Relaxed structures from a DFT study of the reaction NH3(g) → NH2* + H* (dissociative adsorption) at two bonded surface atoms (bare Ge and bare Ge) on otherwise H-covered Ge(110)

They can include metastable forms and reference structures, such as a clean host or a free molecule. Learned potentials proposed many of the starting structures, and made any amorphous part.

A slab (Ge60H25N), relaxed in r2SCAN+rVV10 with the first 24 atoms held:
86
Lattice="12.0007 0 0 0 11.3144 0 0 0 25" pbc="T T F"
H 0 0.889 6
H 4 0.889 6
H 8.001 0.889 6
H 2 3.354 6
H 6 3.354 6
H 10.001 3.354 6
H 0 6.546 6
H 4 6.546 6
H 8.001 6.546 6
H 2 9.011 6
H 6 9.011 6
H 10.001 9.011 6
Ge 0 0 7.257
Ge 4 0 7.257
Ge 8.001 0 7.257
Ge 2 4.243 7.257
Ge 6 4.243 7.257
Ge 10.001 4.243 7.257
Ge 0 5.657 7.257
Ge 4 5.657 7.257
Ge 8.001 5.657 7.257
Ge 2 9.9 7.257
Ge 6 9.9 7.257
Ge 10.001 9.9 7.257
Ge -0.001 1.415 9.236
Ge 4.004 1.415 9.235
Ge 7.996 1.414 9.238
Ge 2.001 2.823 9.228
Ge 6.001 2.832 9.238
Ge 9.998 2.826 9.236
Ge 0 7.076 9.234
Ge 4.001 7.068 9.248
Ge 7.999 7.073 9.237
Ge 2.004 8.483 9.235
Ge 5.999 8.483 9.235
Ge 9.999 8.485 9.237
Ge 7.991 0 11.233
Ge 5.994 4.245 11.229
Ge 9.996 4.249 11.222
Ge 2.011 4.257 11.202
Ge -0.001 5.661 11.225
Ge 7.994 5.662 11.232
Ge 2.006 9.89 11.232
Ge 5.999 9.882 11.236
Ge 9.995 9.903 11.229
Ge 0.005 11.306 11.224
Ge 4.005 11.305 11.22
Ge 4.007 5.678 11.265
Ge 4.024 1.424 13.198
Ge 7.983 1.427 13.22
Ge 11.996 1.428 13.205
Ge 2.013 2.822 13.181
Ge 9.991 2.829 13.21
Ge 6 2.869 13.244
Ge 0.002 7.092 13.21
Ge 7.992 7.062 13.238
Ge 2.034 8.462 13.217
Ge 5.972 8.455 13.226
Ge 9.988 8.483 13.217
Ge 3.998 6.991 13.344
Ge 2.15 4.457 14.996
Ge 5.888 4.324 15.205
Ge 9.991 4.254 15.181
Ge 0.004 5.629 15.164
Ge 7.968 5.614 15.203
Ge 2.002 9.908 15.182
Ge 6.01 9.902 15.189
Ge 9.987 9.917 15.188
Ge 4.008 11.287 15.159
Ge 7.994 11.31 15.19
Ge 11.998 11.288 15.161
Ge 4.032 5.941 15.622
H 4.01 0.875 16.429
H 11.997 0.877 16.431
H 10.032 3.348 16.433
H 6.012 3.356 16.413
H 0.043 6.51 16.432
H 8.021 6.528 16.445
H 7.996 0.878 16.454
H 1.997 9.044 16.457
H 5.994 9.036 16.463
H 10.009 9.036 16.453
H 1.19 2.534 16.565
H 2.834 2.511 16.633
N 2.019 3.127 16.624
H 1.995 3.638 17.502
